Relaxed structures: CaNi3CuB

In CaNi3CuB, one Cu atom in 6 was replaced by Co, Ag or Au. All runs used one cell of 36 atoms, in which the atoms and the lattice relaxed.

CaNi3CuB (P6/mmm), relaxed in r2SCAN:
{"group": "P6/mmm", "cell": {"a": 5.054, "c": 6.769}, "sites": [["B", "2d", "1/3", "2/3", 0.5], ["Ca", "1a", 0, 0, 0], ["Ca", "1b", 0, 0, 0.5], ["Cu", "2c", "1/3", "2/3", 0], ["Ni", "6i", 0, 0.5, 0.2985]]}

CaNi3CuB (P6/mmm), relaxed in r2SCAN+rVV10:
{"group": "P6/mmm", "cell": {"a": 5.034, "c": 6.75}, "sites": [["B", "2d", "1/3", "2/3", 0.5], ["Ca", "1a", 0, 0, 0], ["Ca", "1b", 0, 0, 0.5], ["Cu", "2c", "1/3", "2/3", 0], ["Ni", "6i", 0, 0.5, 0.2977]]}

Co substituting for Cu in CaNi3CuB (P6/mmm), 1 in 6, spin-polarized, relaxed in r2SCAN:
{"group": "R32", "cell": {"a": 8.759, "c": 20.271}, "sites": [["B", "3a", 0, 0, 0], ["B", "6c", 0, 0, 0.3332], ["B", "9d", 0, 0.3336, 0], ["Ca", "9d", 0, 0.6662, 0], ["Ca", "9e", 0, 0.6627, 0.5], ["Co", "3b", 0, 0, 0.5], ["Cu", "6c", 0, 0, 0.1667], ["Cu", "9e", 0, 0.3304, 0.5], ["Ni", "18f", 0, 0.167, 0.2662], ["Ni", "18f", 0.0001, 0.1669, 0.0671], ["Ni", "18f", 0.0004, 0.1658, 0.5986]]}

Co substituting for Cu in CaNi3CuB (P6/mmm), 1 in 6, spin-polarized, relaxed in PBEsol:
{"group": "R32", "cell": {"a": 8.691, "c": 20.247}, "sites": [["B", "3a", 0, 0, 0], ["B", "6c", 0, 0, 0.3329], ["B", "9d", 0, 0.3342, 0], ["Ca", "9d", 0, 0.6662, 0], ["Ca", "9e", 0, 0.6653, 0.5], ["Co", "3b", 0, 0, 0.5], ["Cu", "6c", 0, 0, 0.1666], ["Cu", "9e", 0, 0.3303, 0.5], ["Ni", "18f", 0.0002, 0.1649, 0.5983], ["Ni", "18f", 0.0003, 0.1672, 0.2656], ["Ni", "18f", 0.0003, 0.1673, 0.0673]]}

Co substituting for Cu in CaNi3CuB (P6/mmm), 1 in 6, spin-polarized, relaxed in r2SCAN+rVV10:
{"group": "R32", "cell": {"a": 8.724, "c": 20.215}, "sites": [["B", "3a", 0, 0, 0], ["B", "6c", 0, 0, 0.3332], ["B", "9d", 0, 0.3336, 0], ["Ca", "9d", 0, 0.6662, 0], ["Ca", "9e", 0, 0.6628, 0.5], ["Co", "3b", 0, 0, 0.5], ["Cu", "6c", 0, 0, 0.1667], ["Cu", "9e", 0, 0.3306, 0.5], ["Ni", "18f", 0, 0.167, 0.2659], ["Ni", "18f", 0.0001, 0.1669, 0.0674], ["Ni", "18f", 0.0004, 0.1659, 0.5984]]}

Ag substituting for Cu in CaNi3CuB (P6/mmm), 1 in 6, relaxed in r2SCAN:
{"group": "R32", "cell": {"a": 8.783, "c": 20.475}, "sites": [["Ag", "3b", 0, 0, 0.5], ["B", "3a", 0, 0, 0], ["B", "6c", 0, 0, 0.3321], ["B", "9d", 0, 0.3303, 0], ["Ca", "9d", 0, 0.6673, 0], ["Ca", "9e", 0, 0.6603, 0.5], ["Cu", "6c", 0, 0, 0.1669], ["Cu", "9e", 0, 0.3315, 0.5], ["Ni", "18f", 0.0001, 0.1657, 0.0674], ["Ni", "18f", 0.0005, 0.1676, 0.734], ["Ni", "18f", 0.0007, 0.1692, 0.6026]]}

Ag substituting for Cu in CaNi3CuB (P6/mmm), 1 in 6, relaxed in PBEsol:
{"group": "R32", "cell": {"a": 8.732, "c": 20.416}, "sites": [["Ag", "3b", 0, 0, 0.5], ["B", "3a", 0, 0, 0], ["B", "6c", 0, 0, 0.3321], ["B", "9d", 0, 0.33, 0], ["Ca", "9d", 0, 0.6673, 0], ["Ca", "9e", 0, 0.6605, 0.5], ["Cu", "6c", 0, 0, 0.167], ["Cu", "9e", 0, 0.3312, 0.5], ["Ni", "18f", 0.0001, 0.1657, 0.0678], ["Ni", "18f", 0.0005, 0.1677, 0.7342], ["Ni", "18f", 0.0007, 0.1691, 0.6022]]}

Ag substituting for Cu in CaNi3CuB (P6/mmm), 1 in 6, relaxed in r2SCAN+rVV10:
{"group": "R32", "cell": {"a": 8.748, "c": 20.415}, "sites": [["Ag", "3b", 0, 0, 0.5], ["B", "3a", 0, 0, 0], ["B", "6c", 0, 0, 0.3321], ["B", "9d", 0, 0.3302, 0], ["Ca", "9d", 0, 0.6673, 0], ["Ca", "9e", 0, 0.6604, 0.5], ["Cu", "6c", 0, 0, 0.167], ["Cu", "9e", 0, 0.3314, 0.5], ["Ni", "18f", 0.0001, 0.1657, 0.0677], ["Ni", "18f", 0.0005, 0.1676, 0.7342], ["Ni", "18f", 0.0007, 0.1692, 0.6023]]}

Au substituting for Cu in CaNi3CuB (P6/mmm), 1 in 6, relaxed in r2SCAN:
{"group": "R32", "cell": {"a": 8.781, "c": 20.49}, "sites": [["Au", "3b", 0, 0, 0.5], ["B", "3a", 0, 0, 0], ["B", "6c", 0, 0, 0.3315], ["B", "9d", 0, 0.3306, 0], ["Ca", "9d", 0, 0.6673, 0], ["Ca", "9e", 0, 0.6617, 0.5], ["Cu", "6c", 0, 0, 0.1669], ["Cu", "9e", 0, 0.3331, 0.5], ["Ni", "18f", 0, 0.1657, 0.9326], ["Ni", "18f", 0.0006, 0.1678, 0.734], ["Ni", "18f", 0.0008, 0.1687, 0.6026]]}

Au substituting for Cu in CaNi3CuB (P6/mmm), 1 in 6, relaxed in PBEsol:
{"group": "R32", "cell": {"a": 8.73, "c": 20.43}, "sites": [["Au", "3b", 0, 0, 0.5], ["B", "3a", 0, 0, 0], ["B", "6c", 0, 0, 0.3315], ["B", "9d", 0, 0.3302, 0], ["Ca", "9d", 0, 0.6673, 0], ["Ca", "9e", 0, 0.6615, 0.5], ["Cu", "6c", 0, 0, 0.167], ["Cu", "9e", 0, 0.3323, 0.5], ["Ni", "18f", 0, 0.1656, 0.0678], ["Ni", "18f", 0.0006, 0.1679, 0.7342], ["Ni", "18f", 0.0009, 0.1687, 0.6022]]}

Au substituting for Cu in CaNi3CuB (P6/mmm), 1 in 6, relaxed in r2SCAN+rVV10:
{"group": "R32", "cell": {"a": 8.746, "c": 20.431}, "sites": [["Au", "3b", 0, 0, 0.5], ["B", "3a", 0, 0, 0], ["B", "6c", 0, 0, 0.3315], ["B", "9d", 0, 0.3304, 0], ["Ca", "9d", 0, 0.6673, 0], ["Ca", "9e", 0, 0.6616, 0.5], ["Cu", "6c", 0, 0, 0.167], ["Cu", "9e", 0, 0.3328, 0.5], ["Ni", "18f", 0, 0.1657, 0.0677], ["Ni", "18f", 0.0006, 0.1679, 0.7343], ["Ni", "18f", 0.0008, 0.1687, 0.6023]]}
